Relaxed surfaces of Mo5N9Ta (Cm)

Miller indices refer to the conventional cell with roughly a = 5.0 Å, b = 8.6 Å, c = 15.4 Å, beta = 96.2°. A slab's termination, or an adsorbate's site, needn't be the most stable one. Unless it was free, the lattice is the bulk crystal's, which may come from another functional.

A (113) slab (40 Mo, 72 N and 8 Ta atoms), relaxed in r2SCAN with the first 46 atoms held:
120
Lattice="4.9859 0 0 1.6244 21.0362 0 0 0 27.4572" pbc="T T F"
Mo 1.665 7.64 11.497
N 2.454 5.739 11.578
N 1.682 16.218 11.612
Mo 2.438 14.281 11.835
N 0.805 1.892 11.998
N 1.609 12.394 12.035
Ta 0.81 10.454 12.117
Mo 1.651 21 12.212
N 4.971 8.553 12.254
Mo 4.16 6.598 12.431
N 2.488 19.096 12.406
Ta 3.296 17.143 12.484
N 4.104 15.259 12.628
N 4.931 4.674 12.728
Mo 4.161 2.714 12.783
Mo 4.933 13.364 12.81
N 3.342 0.921 13.029
N 4.192 11.441 13.046
Mo 4.145 20.062 13.204
N 2.515 7.482 13.367
N 4.906 18.14 13.423
Mo 1.631 5.594 13.495
N 2.578 3.74 13.718
N 1.615 14.213 13.739
Mo 2.53 12.34 13.895
N 1.616 10.483 14.06
N 2.479 20.93 14.112
Mo 1.591 19.049 14.279
N 4.938 6.561 14.366
N 2.492 17.182 14.439
Mo 4.165 4.675 14.641
N 4.954 2.774 14.722
N 4.182 13.253 14.757
Mo 4.938 11.316 14.98
N 4.93 19.964 15.142
N 4.109 9.43 15.179
Ta 3.31 7.489 15.262
N 2.485 5.588 15.398
Mo 4.15 18.035 15.356
Mo 1.674 3.633 15.576
Ta 5.796 14.178 15.628
N 4.988 16.131 15.551
N 1.618 12.294 15.772
N 2.445 1.709 15.872
Mo 3.3 20.785 15.928
Mo 2.447 10.399 15.955
N 1.582 19.979 7.503
N 1.616 16.695 7.738
N 0.951 5.612 7.833
Mo 2.495 18.493 7.838
N 4.74 12.456 7.978
N 0.796 2.324 8.17
Mo 4.952 4.102 8.164
N 5.062 8.951 8.422
N 4.204 18.968 8.4
Mo 4.228 10.811 8.459
N 3.272 4.629 8.721
Mo 4.997 17.159 8.734
N 4.123 15.301 8.83
N 2.509 11.374 8.932
Mo 2.456 2.88 9.146
Ta 3.341 13.416 9.138
N 3.291 1.016 9.202
Ta 5.759 20.183 9.349
Mo 1.66 9.547 9.355
Mo 1.596 5.743 9.614
N 2.448 7.669 9.569
N 1.618 18.276 9.595
Mo 2.486 16.299 9.674
N 1.685 14.362 9.861
N 0.81 3.962 9.97
Mo 4.948 2.004 10.077
N 5.022 10.563 10.238
N 0.749 0.07 10.254
Mo 4.142 8.594 10.319
N 5.073 6.719 10.526
N 4.141 17.152 10.591
Mo 5.011 15.277 10.739
N 4.098 13.386 10.892
N 3.272 2.865 10.982
Mo 2.439 0.957 11.137
N 2.451 9.537 11.231
N 4.957 20.128 11.279
N 1.692 8.484 16.17
N 2.48 18.997 16.196
Mo 1.672 17.097 16.367
N 5.026 4.555 16.535
N 2.418 15.178 16.55
Mo 4.149 2.647 16.672
N 0.109 0.786 16.89
N 4.107 11.274 16.917
Mo 5.006 9.372 17.078
N 4.111 7.43 17.186
N 4.984 17.959 17.301
Mo 4.095 16.077 17.47
N 2.464 3.603 17.558
N 4.992 14.126 17.552
Mo 1.707 1.692 17.819
N 4.253 20.776 17.78
N 1.679 10.288 17.943
Mo 2.434 8.342 18.03
Ta 0.81 4.612 18.285
N 2.4 16.964 18.346
N 1.619 6.583 18.445
Mo 1.673 15.026 18.412
N 5.025 2.655 18.612
Mo 4.247 0.754 18.73
Ta 3.355 11.221 18.671
N 2.527 13.297 18.842
Mo 4.826 7.207 18.971
N 4.04 9.282 18.998
Mo 5.595 17.804 19.077
N 1.742 20.022 19.252
Mo 4.299 13.858 19.369
N 5.019 15.935 19.398
N 4.465 5.552 19.527
Mo 3.524 20.345 19.51
N 2.599 1.096 19.796
N 4.693 12.21 19.89
N 4.48 18.798 20.114

A (113) slab (40 Mo, 72 N and 8 Ta atoms), relaxed in r2SCAN with the first 45 atoms held:
120
Lattice="4.9859 0 0 1.6244 21.0362 0 0 0 27.3119" pbc="T T F"
Mo 2.438 14.281 11.514
N 0.805 1.892 11.676
N 1.609 12.394 11.713
Ta 0.81 10.454 11.796
N 4.971 8.553 11.932
Mo 1.651 21 11.89
Mo 4.16 6.598 12.11
N 2.488 19.096 12.085
Ta 3.296 17.143 12.162
N 4.104 15.259 12.306
N 4.931 4.674 12.406
Mo 4.161 2.714 12.462
Mo 4.933 13.364 12.489
N 3.342 0.921 12.707
N 4.192 11.441 12.725
Mo 4.145 20.062 12.883
N 2.515 7.482 13.046
N 4.906 18.14 13.101
Mo 1.631 5.594 13.174
N 2.578 3.74 13.397
N 1.615 14.213 13.417
Mo 2.53 12.34 13.573
N 1.616 10.483 13.739
N 2.479 20.93 13.791
N 4.938 6.561 14.045
Mo 1.591 19.049 13.958
N 2.492 17.182 14.117
Mo 4.165 4.675 14.32
N 4.954 2.774 14.401
N 4.182 13.253 14.435
Mo 4.938 11.316 14.658
N 4.93 19.964 14.821
Ta 3.31 7.489 14.94
N 4.109 9.43 14.858
Mo 4.15 18.035 15.034
N 2.485 5.588 15.077
N 4.988 16.131 15.229
Mo 1.674 3.633 15.254
Ta 5.796 14.178 15.307
N 1.618 12.294 15.451
N 2.445 1.709 15.551
Mo 2.447 10.399 15.633
Mo 3.3 20.785 15.606
N 1.705 8.476 15.869
N 2.48 18.992 15.852
N 0.94 5.604 7.519
N 1.548 16.558 7.608
N 4.767 12.475 7.689
N 0.841 2.336 7.794
Mo 4.952 4.096 7.825
N 4.714 19.031 7.808
N 5.057 8.955 8.098
Mo 4.231 10.838 8.133
Mo 5.038 17.29 8.297
N 3.264 4.591 8.372
N 2.504 11.341 8.547
N 4.041 15.339 8.498
Mo 2.472 2.805 8.79
Ta 3.342 13.483 8.8
N 3.332 1.007 8.917
Mo 1.654 9.539 9.024
N 2.451 7.664 9.235
Ta 5.81 19.881 9.211
Mo 1.599 5.721 9.309
Mo 2.406 16.308 9.372
N 1.659 14.356 9.548
N 1.521 18.163 9.479
N 0.821 3.938 9.628
Mo 4.96 1.982 9.752
N 0.772 0.046 9.924
N 5.03 10.557 9.917
Mo 4.142 8.592 9.993
N 5.087 6.712 10.203
N 4.067 17.165 10.241
Mo 4.999 15.3 10.414
N 3.301 2.856 10.65
N 4.101 13.405 10.556
Mo 2.446 0.955 10.807
N 2.456 9.537 10.899
N 4.957 20.122 10.984
N 2.487 5.741 11.239
Mo 1.682 7.642 11.164
N 1.67 16.186 11.312
Mo 1.673 17.098 16.041
N 5.001 4.532 16.212
N 2.421 15.182 16.228
Mo 4.134 2.627 16.348
N 0.082 0.77 16.56
N 4.114 11.295 16.583
Mo 5.029 9.399 16.743
N 4.149 7.515 16.885
N 4.987 17.967 16.977
Mo 4.098 16.085 17.148
N 4.998 14.139 17.237
N 2.431 3.586 17.257
Mo 1.686 1.662 17.508
N 4.222 20.744 17.456
N 1.705 10.317 17.622
Mo 2.465 8.373 17.788
N 1.622 6.417 17.852
Ta 0.774 4.503 17.978
N 2.408 16.976 18.017
Mo 1.681 15.039 18.091
N 4.98 2.612 18.326
Ta 3.366 11.285 18.337
Mo 4.222 0.691 18.391
N 2.534 13.304 18.511
Mo 4.932 7.419 18.712
N 4.128 9.353 18.66
Mo 5.608 17.831 18.748
N 1.725 19.969 18.906
Mo 4.308 13.894 19.052
N 5.031 15.96 19.077
Mo 3.504 20.339 19.197
N 4.392 5.628 19.296
N 2.554 1.125 19.434
Mo 2.564 6.304 19.572
N 4.697 12.247 19.578
N 1.668 7.955 19.744
N 4.478 18.807 19.795

A (012) slab (40 Mo, 72 N and 8 Ta atoms), relaxed in r2SCAN with the first 40 atoms held:
120
Lattice="4.9927 0 0 -1.6938 23.0713 0 0 0 25.5248" pbc="T T F"
Mo 1.703 0.925 11.308
N 2.531 2.828 11.3
Ta 3.338 4.717 11.324
N 2.533 14.405 11.289
N 2.447 18.138 11.316
N 4.144 6.669 11.424
Mo -0.013 8.579 11.398
N 4.202 10.515 11.359
Mo 3.354 16.293 11.37
N 0.759 22.062 11.371
Mo 0.85 11.272 12.212
N 0.058 17.069 12.244
N 0.035 1.69 12.309
N 1.726 5.624 12.347
Mo 2.484 7.557 12.305
N 1.659 9.459 12.3
N 0.036 13.21 12.349
Mo 0.817 15.122 12.251
N 3.337 21.024 12.293
Mo 2.417 22.884 12.298
N 2.456 0.643 13.235
N 2.432 12.183 13.24
Mo 3.314 14.079 13.176
N 2.447 16.018 13.195
Ta 1.645 17.934 13.22
N 4.144 4.582 13.274
Mo 0.052 6.455 13.284
N 4.156 8.347 13.286
N 0.841 19.872 13.314
Mo 0.01 21.768 13.284
Ta 0.842 1.487 14.187
N 1.706 7.286 14.222
N 0.036 11.175 14.152
Mo 0.857 13.064 14.233
N -0.049 14.909 14.179
N 3.255 18.832 14.234
Mo 2.506 20.767 14.171
N -1.659 22.67 14.163
N 1.648 3.439 14.287
Mo 2.484 5.35 14.262
N 2.177 19.535 7.082
N 2.28 22.701 7.082
N 2.2 7.047 7.274
N 2.62 3.286 7.452
N -0.798 11.237 7.572
N -0.962 14.578 7.558
Ta 3.457 1.386 7.719
Mo 1.836 5.354 7.677
Mo 0.021 13.016 7.741
Mo 2.97 21.093 7.723
N 0.045 5.942 8.259
N 1.706 13.49 8.334
N -0.243 21.114 8.254
Mo 0.76 19.393 8.422
N 0.023 2.219 8.471
Mo 4.224 4.18 8.542
N 1.647 9.808 8.495
N -0.077 17.702 8.46
Ta 0.897 7.875 8.624
Mo 2.518 11.713 8.583
Mo 3.407 14.552 9.325
N 2.562 1.142 9.397
Mo 1.667 3.054 9.404
N 4.235 8.809 9.445
Mo 3.269 18.388 9.447
N 2.401 20.424 9.448
N 2.537 5.003 9.459
Mo 0.029 10.767 9.452
N -0.826 12.725 9.512
N 2.517 16.47 9.457
N -0.075 15.418 10.34
Mo 0.799 17.317 10.302
N 0.054 0.023 10.427
Mo 4.222 1.938 10.431
N -0.011 3.873 10.404
N 1.646 7.746 10.394
Mo 2.551 9.645 10.402
N 1.714 11.555 10.419
N -0.084 19.263 10.37
Ta -0.85 21.151 10.499
Mo 3.302 8.103 15.016
Mo -0.036 4.326 15.15
Mo 3.333 11.898 15.109
N 2.577 13.844 15.123
N 0.798 17.824 15.146
N 4.205 2.395 15.179
N 4.141 6.237 15.151
N 2.544 9.96 15.16
Mo -0.072 19.695 15.178
N 0.844 21.594 15.186
N -0.078 8.929 16.027
Mo 0.851 10.873 16.032
N 3.322 16.615 16.042
N 1.632 1.276 16.11
N -0.017 12.783 16.104
Ta -0.829 14.679 16.097
Mo 2.447 18.588 16.142
N 3.243 20.537 16.136
Mo 2.513 3.218 16.177
N 1.629 5.119 16.166
Ta 1.596 21.429 16.936
Mo -0.045 2.08 17.041
N 2.465 11.616 16.971
Mo -0.064 17.64 16.997
N 4.159 4.04 17.109
N 2.514 8.124 17.092
Mo 3.375 9.938 17.127
N 0.809 19.513 17.07
N 0.733 15.813 17.164
N 4.118 0.327 17.286
Mo 0.739 8.219 17.632
Mo 0.746 4.818 17.81
Mo 2.442 16.236 17.775
Mo 2.341 0.896 17.9
N 3.36 14.738 17.972
N 3.329 18.017 18.032
N 1.573 2.958 18.115
N 0.287 22.287 18.308
N -0.11 9.7 18.388
N 0.505 6.468 18.5

A (023) slab (40 Mo, 72 N and 8 Ta atoms), relaxed in r2SCAN with the first 46 atoms held:
120
Lattice="4.9927 0 0 0.8026 20.0473 0 0 0 27.5932" pbc="T T F"
N 1.648 0.928 11.324
N 5.051 10.352 11.817
N 0.763 17.071 11.848
N 4.202 3.739 11.876
Mo 0.817 8.426 12.102
Mo 4.98 1.829 12.192
Mo 5.002 15.151 12.175
N 5.029 6.547 12.471
N 0.841 13.279 12.475
N 4.947 19.988 12.49
Mo 0.85 4.609 12.612
Ta 1.645 11.347 12.659
Ta 4.141 18.042 12.67
N 2.447 9.448 12.908
N 3.334 16.169 12.916
N 1.659 2.828 12.958
Mo 2.484 0.946 13.235
Mo 3.314 7.526 13.166
Mo 2.506 14.287 13.196
N 2.432 5.658 13.5
N 3.255 12.381 13.534
N 2.528 19.086 13.553
N 4.943 8.49 14.04
N 4.156 1.868 14.093
N 0.837 15.187 14.077
Mo 4.914 13.327 14.334
Mo 0.857 6.672 14.357
Mo 0.855 20.042 14.362
N 5.029 4.791 14.547
N 0.841 11.485 14.595
N 4.947 18.187 14.619
N 2.554 7.564 15.112
N 3.259 14.283 15.143
N 1.706 0.951 15.171
Mo 3.314 5.639 15.397
Mo 2.506 12.364 15.47
Mo 3.286 19.089 15.487
N 2.533 3.76 15.766
N 3.337 10.491 15.77
N 2.45 17.201 15.785
Mo 3.346 1.822 15.907
Ta 4.141 8.56 15.954
Ta 1.644 15.255 15.965
N 4.943 6.66 16.203
N 0.837 13.382 16.211
N 4.156 0.04 16.253
N 0.049 0.58 7.548
N 4.061 7.233 7.531
N 4.929 13.904 7.525
Mo 5.044 5.744 7.924
N 4.943 10.678 7.903
Mo 0.858 12.454 7.928
N 4.197 3.974 8.027
N 0.821 17.389 7.953
Mo 4.923 19.161 7.952
N 1.737 6.293 8.445
N 2.561 12.967 8.483
N 3.219 19.673 8.499
Mo 3.375 11.185 8.904
Mo 2.424 17.885 8.936
Mo 2.544 4.569 8.973
N 1.707 2.727 9.137
N 3.266 16.071 9.122
N 2.543 9.372 9.159
Mo 3.425 7.448 9.316
Ta 0.855 0.857 9.376
Ta 4.118 14.2 9.388
N 4.198 5.694 9.742
N 4.973 12.312 9.706
N 0.806 19.044 9.731
Mo 0.843 10.329 9.882
Mo 4.935 17.077 9.918
Mo 5.041 3.755 9.955
N 4.249 1.835 10.235
N 4.929 8.457 10.168
N 0.731 15.167 10.207
N 1.729 4.665 10.808
N 2.468 11.293 10.78
N 3.279 17.974 10.798
Mo 2.411 16.099 11.039
Mo 2.562 2.767 11.07
Mo 3.343 9.451 11.07
N 2.505 7.569 11.233
N 3.314 14.245 11.286
Mo 0.792 4.748 16.472
Mo 5.022 11.498 16.506
Mo 0.78 18.212 16.546
N 4.928 2.867 16.789
N 0.781 9.595 16.815
N 5.029 16.31 16.845
N 2.434 5.717 17.37
N 3.351 12.422 17.412
N 2.454 19.133 17.435
Mo 3.317 3.852 17.693
Mo 2.453 10.53 17.677
Mo 3.351 17.265 17.706
N 2.438 1.919 17.815
N 3.352 8.601 17.88
N 2.449 15.326 17.899
N 5.014 4.779 18.473
N 0.791 11.489 18.496
N 5.051 18.204 18.533
Mo 0.755 2.859 18.61
Mo 5.031 9.549 18.68
Mo 0.784 16.272 18.713
Ta 1.673 5.832 19.132
N 0.861 7.804 19.181
Ta 4.102 12.468 19.165
N 4.923 14.561 19.223
Mo 1.826 19.088 19.206
N 4.824 1.215 19.285
Mo 3.083 1.699 19.622
N 2.341 3.782 19.564
N 3.423 10.54 19.594
N 2.428 17.249 19.642
Mo 2.64 8.457 19.674
Mo 3.153 15.148 19.721
N 2.089 0.193 20.189
N 3.005 6.825 20.311
N 2.763 13.527 20.323

A (001) slab (20 Mo, 36 N and 4 Ta atoms), relaxed in r2SCAN with the first 22 atoms held:
60
Lattice="4.9859 0 0 -0.0137 8.6437 0 0 0 30.2052" pbc="T T F"
Ta 4.158 1.432 12.624
Ta 1.658 5.753 12.624
N 4.964 0.038 13.979
N 2.553 1.433 13.98
N 4.957 2.823 13.98
N 2.464 4.36 13.979
N 0.054 5.754 13.98
N 2.457 7.145 13.98
Mo 0.892 1.432 15.216
Mo 3.295 2.924 15.217
Mo 0.8 4.263 15.216
Mo 3.378 5.754 15.216
Mo 0.795 7.246 15.217
Mo 3.286 8.584 15.216
N 4.966 0.035 16.47
N 2.544 1.431 16.472
N 4.963 2.83 16.472
N 2.466 4.356 16.47
N 0.044 5.753 16.472
N 2.463 7.152 16.472
Ta 4.157 1.432 17.742
Ta 1.658 5.754 17.742
Mo 0.059 8.612 7.71
N 3.475 0.007 8.743
N 0.821 1.335 8.731
N 0.854 7.26 8.694
N 3.342 2.834 8.869
N 0.81 4.32 8.878
N 3.326 5.775 8.855
Mo 2.517 1.432 10.013
Mo -0.002 2.896 10.006
Mo 2.48 4.289 9.97
Mo 4.942 5.729 10.001
Mo 2.542 7.184 10.006
Mo 0.039 8.598 10.216
N 3.351 0.021 11.324
N 0.808 1.446 11.316
N 3.359 2.812 11.302
N 0.843 4.355 11.313
N 3.271 5.741 11.296
N 0.882 7.128 11.282
N 3.359 0.038 19.099
N 0.753 1.432 19.115
N 3.356 2.824 19.1
N 0.865 4.37 19.143
N 3.277 5.753 19.128
N 0.861 7.137 19.142
Mo 2.55 4.233 20.342
Mo 4.945 5.753 20.344
Mo 2.544 7.273 20.341
Mo 2.453 1.431 20.42
Mo 4.981 2.87 20.408
Mo 4.971 8.636 20.407
N 0.8 1.432 21.531
N 3.327 2.877 21.534
N 3.319 8.63 21.534
N 0.844 4.31 21.717
N 3.356 5.754 21.705
N 0.84 7.197 21.716
Mo 1.684 5.754 22.483

A (11-3) slab (30 Mo, 54 N and 6 Ta atoms), relaxed in r2SCAN with the first 33 atoms held:
90
Lattice="4.9859 0 0 1.6654 19.1438 0 0 0 25.2437" pbc="T T F"
N 0.819 5.331 10.883
Mo 4.144 10.03 10.944
N 4.136 14.936 10.905
N 3.364 2.487 11.275
N 4.998 11.904 11.273
Mo 5.057 16.76 11.275
Mo 2.467 4.325 11.638
N 4.145 18.602 11.638
N 2.458 9.118 11.721
N 3.356 6.182 12.016
Mo 1.693 11.004 12.044
N 1.733 15.771 12.017
N 0.796 3.327 12.389
N 2.542 12.82 12.517
Mo 2.479 17.655 12.467
Mo 5.026 5.214 12.82
N 5.091 9.936 12.809
Ta 3.337 14.688 12.832
N 4.977 0.376 12.858
N 4.143 16.608 13.132
Ta 4.171 2.232 13.212
N 0.868 7.075 13.212
Mo 4.187 11.748 13.23
N 3.368 4.165 13.505
Mo 4.974 18.461 13.536
N 4.965 13.648 13.594
Mo 1.689 8.84 13.662
Mo 2.534 6.033 13.913
N 2.481 10.761 13.931
N 2.557 1.217 13.976
N 3.319 7.927 14.338
Mo 1.658 12.626 14.399
N 1.65 17.532 14.361
N 1.606 12.477 7.519
Mo 1.622 7.428 7.717
N 2.513 9.049 7.705
N 0.905 0.034 7.881
Mo 2.535 13.895 8.015
N 1.65 15.675 8.123
N 4.949 6.613 8.32
Mo 4.979 1.453 8.397
N 0.849 3.274 8.502
N 4.238 13.338 8.537
Mo 4.204 8.432 8.615
N 3.259 0.925 8.904
N 5.022 10.206 9.014
Mo 5.034 15.103 9.066
Mo 2.465 2.655 9.43
N 2.569 7.329 9.439
Ta 5.785 12.075 9.36
N 4.205 16.918 9.353
N 3.306 4.464 9.684
Ta 3.357 18.739 9.731
Mo 1.679 9.153 9.826
N 1.662 13.917 9.801
N 2.443 11.044 10.121
Mo 2.527 15.876 10.089
N 0.849 1.478 10.167
Mo 4.175 6.184 10.187
Mo 4.991 3.448 10.446
N 4.93 8.163 10.504
N 1.747 17.766 10.5
N 2.514 14.537 14.746
Mo 0.89 0.233 14.771
N 0.883 5.042 14.755
N 4.988 2.16 15.085
Mo 4.974 6.913 15.133
N 4.97 11.666 15.182
N 0.83 8.837 15.477
Mo 4.181 13.594 15.489
N 4.229 18.363 15.537
Mo 3.319 1.147 15.837
N 5.088 15.429 15.776
N 3.307 5.916 15.898
Ta 5.905 17.326 16.133
Mo 2.534 7.857 16.186
N 2.63 12.608 16.307
N 2.496 2.845 16.461
Ta 1.645 4.812 16.509
Mo 1.514 14.533 16.619
N 4.929 0.119 16.689
Mo 0.706 2.17 16.895
N 3.33 9.501 16.902
N 0.973 6.769 17.039
Mo 4.282 11.442 16.956
Mo 5.128 8.81 17.273
N 5.094 13.183 17.307
N 2.023 16.104 17.349
N 0.334 3.76 17.638
N 5.534 10.384 18.041

A (13-3) slab (50 Mo, 90 N and 10 Ta atoms), relaxed in r2SCAN with the first 57 atoms held:
150
Lattice="8.6437 0 0 2.8662 16.6808 0 0 0 27.0035" pbc="T T F"
Ta 2.9 0.236 11.445
N 2.902 4.442 11.403
N 5.812 4.456 11.445
N 8.641 4.458 11.441
N 2.836 12.792 11.392
N 8.695 12.792 11.389
N 5.763 12.826 11.469
Mo 7.233 5.828 11.743
Mo 4.273 14.257 11.659
Mo 7.256 14.256 11.66
Mo 10.087 14.291 11.741
N 5.849 7.408 11.899
N 8.603 7.403 11.921
N 2.889 7.463 12.025
N 2.902 2.133 12.378
N 5.829 2.162 12.45
N 8.62 2.163 12.449
N 4.369 16.071 12.691
N 7.165 16.07 12.691
N 10.09 16.1 12.757
Mo 5.779 9.176 12.97
Mo 8.638 9.191 13.005
Mo 2.921 9.3 12.959
N 7.169 10.709 13.234
N 10.072 10.693 13.199
N 4.392 10.709 13.272
Mo 2.904 3.943 13.415
Mo 5.749 3.968 13.472
Mo 8.705 3.97 13.473
Ta 5.767 12.221 13.48
Ta 7.226 1.227 13.732
N 1.494 5.447 13.732
N 4.323 5.45 13.728
N 7.228 5.433 13.69
N 4.377 13.783 13.677
N 7.162 13.783 13.679
N 10.089 13.818 13.757
Mo 2.938 15.247 13.948
Mo 8.599 15.249 13.947
Mo 2.915 6.819 14.03
Mo 5.769 15.282 14.028
N 1.531 8.4 14.186
N 4.286 8.394 14.208
N 7.215 8.454 14.312
N 7.228 3.124 14.665
N 1.511 3.153 14.737
N 4.302 3.155 14.736
N 2.906 0.411 15.044
N 5.829 0.382 14.979
N 8.625 0.38 14.978
Mo 7.247 10.291 15.246
Mo 4.32 10.183 15.292
Mo 10.105 10.168 15.257
N 2.851 11.7 15.522
N 5.754 11.685 15.487
N 8.718 11.7 15.559
Mo 7.23 4.934 15.702
N 2.914 5.679 7.46
N 5.826 0.386 7.915
N 8.619 0.384 7.917
N 10.086 14.123 8.286
Mo 2.824 7.487 8.399
Mo 5.782 7.292 8.531
Mo 8.691 7.355 8.489
N 4.424 8.844 8.626
N 7.119 8.818 8.63
N 10.021 8.751 8.64
Mo 5.695 1.85 8.939
Mo 8.754 1.848 8.937
N 7.226 3.088 8.95
N 4.401 11.981 8.929
N 7.113 11.991 8.908
Mo 2.906 2.012 8.988
Mo 2.916 4.876 9.049
Ta 10.084 16.059 9.024
N 1.502 3.462 9.102
N 4.312 3.465 9.109
Ta 5.748 10.392 9.093
N 10.081 11.793 9.323
Mo 2.82 13.213 9.391
Mo 8.705 13.204 9.387
N 1.497 6.492 9.586
N 4.286 6.517 9.592
Mo 5.761 13.208 9.58
N 7.211 6.504 9.682
N 7.223 1.039 10.189
N 1.528 1.176 10.215
N 4.28 1.177 10.219
N 2.847 15.017 10.36
N 8.68 15.014 10.355
N 5.764 15.085 10.395
Mo 1.456 8.223 10.711
Mo 4.29 8.248 10.7
Mo 7.251 8.336 10.669
N 5.748 9.767 10.911
N 2.854 9.738 10.964
N 8.696 9.732 11.007
Mo 7.225 2.945 11.121
Mo 1.44 3.01 11.204
Mo 4.368 3.011 11.208
Ta 10.079 11.235 11.259
Ta 10.117 13.274 15.716
Mo 1.428 4.97 15.791
Mo 4.402 4.961 15.772
Ta 2.911 2.26 15.919
N 2.914 6.442 16.004
N 5.839 6.437 16.028
N 5.801 14.731 16.028
N 2.853 14.764 15.988
N 8.705 14.761 15.985
N 8.666 6.465 16.053
Mo 4.286 16.206 16.234
Mo 7.279 16.218 16.239
Mo 7.313 7.823 16.317
Mo 10.099 16.278 16.305
N 5.842 9.43 16.494
N 8.61 9.421 16.512
N 2.895 9.412 16.567
N 2.918 4.119 17.018
N 5.829 4.168 17.044
N 8.627 4.213 17.104
N 1.541 1.341 17.217
N 4.282 1.354 17.222
N 7.246 1.481 17.279
Mo 5.725 11.179 17.5
Mo 2.892 11.273 17.537
Mo 8.712 11.245 17.556
N 10.038 12.638 17.665
N 4.417 12.676 17.756
Ta 5.791 14.089 17.832
Mo 2.94 5.977 17.904
Mo 5.795 5.922 18.044
Mo 8.596 5.997 18.105
N 7.175 7.425 18.166
N 7.098 12.373 18.162
N 4.459 15.657 18.288
N 7.15 15.708 18.304
Mo 2.915 0.496 18.415
N 4.254 7.246 18.39
Mo 5.712 0.637 18.509
Mo 0.15 0.651 18.514
Ta 7.233 3.103 18.471
Mo 2.938 8.858 18.453
N 10.115 10.135 18.542
N 10.107 16.127 18.508
N 4.269 10.148 18.62
N 1.506 6.889 18.81
N 7.161 5.076 19.174
N 5.83 2.121 19.526
N 8.645 2.128 19.528

A (011) slab (30 Mo, 54 N and 6 Ta atoms), relaxed in r2SCAN with the first 36 atoms held:
90
Lattice="4.9927 0 0 -1.6938 17.5715 0 0 0 26.1859" pbc="T T F"
N 1.648 0.341 11.194
N 4.202 3.206 11.209
N 2.447 9.007 11.152
N 3.255 12.006 11.217
N 0.837 14.863 11.225
N 0.036 6.076 11.267
Mo 0.85 4.199 11.769
Mo 3.314 7.167 11.766
Mo -0.079 13.085 11.826
Mo -0.013 1.389 11.878
N 1.659 2.514 12.443
N 2.432 5.396 12.444
N -0.049 8.279 12.444
N 0.841 11.325 12.427
N 3.259 14.176 12.441
N 2.45 17.162 12.525
Mo 2.484 0.718 13.068
Mo 0.857 6.552 13.097
Mo 2.506 12.351 13.122
Ta 1.644 15.284 13.066
N 0.036 4.74 13.635
N 4.156 1.784 13.738
N 2.554 7.57 13.671
N 0.837 13.49 13.659
N 0.032 16.475 13.738
N 3.337 10.568 13.768
Mo 3.314 5.732 14.311
Ta 4.141 8.706 14.311
Mo 0.01 11.694 14.287
Mo -1.641 17.566 14.353
N -0.049 6.887 14.912
N 1.706 1.085 14.969
N 2.533 3.955 15.027
N 0.759 9.885 14.977
N 3.334 12.743 14.984
N 2.45 15.792 14.953
N 2.064 5.188 7.298
N 2.501 8.025 7.54
N 3.356 16.866 7.538
Mo 1.115 9.088 8.007
Mo 2.465 3.602 8.248
Mo 3.33 6.158 8.239
Mo 2.44 15.502 8.229
N 3.34 13.755 8.543
N -0.07 7.549 8.613
N 1.65 1.743 8.671
N 4.209 4.526 8.665
N 2.347 10.352 8.738
N 0.734 16.108 8.66
Mo 3.385 8.711 9.324
Ta -0.844 17.502 9.277
Mo 0.008 2.883 9.39
Mo -0.051 14.425 9.421
N 0.074 9.683 9.817
N 4.226 1.029 9.938
N 2.532 6.828 9.882
N 1.723 3.944 9.987
N 0.8 12.68 9.969
N 3.323 15.719 9.984
Mo 0.822 7.855 10.544
Mo 2.457 13.818 10.542
Mo 2.553 2.1 10.594
Ta 1.659 10.87 10.637
Mo 3.316 2.058 15.533
Mo 0.79 5.053 15.52
Mo 2.424 10.967 15.608
Mo 0.822 16.847 15.648
N 2.441 6.189 16.165
N 3.308 9.112 16.177
N 0.745 12.031 16.236
N -0.033 14.917 16.179
N 4.193 0.393 16.261
N -0.085 3.302 16.267
Mo -0.017 10.203 16.797
Mo 3.347 16.192 16.757
Mo 3.343 4.452 16.904
Ta -0.895 13.091 16.878
N 2.403 2.608 17.322
N 0.01 5.485 17.433
N 3.337 11.299 17.524
N 2.553 14.525 17.495
N -0.032 16.906 17.602
N 0.774 8.656 17.684
Ta 1.627 6.747 17.819
Mo 1.015 3.648 17.941
Mo 0.829 15.113 17.923
Mo 2.596 9.345 17.975
N 2.24 4.956 18.613
N -0.082 13.781 18.641
N 2.989 7.846 18.862
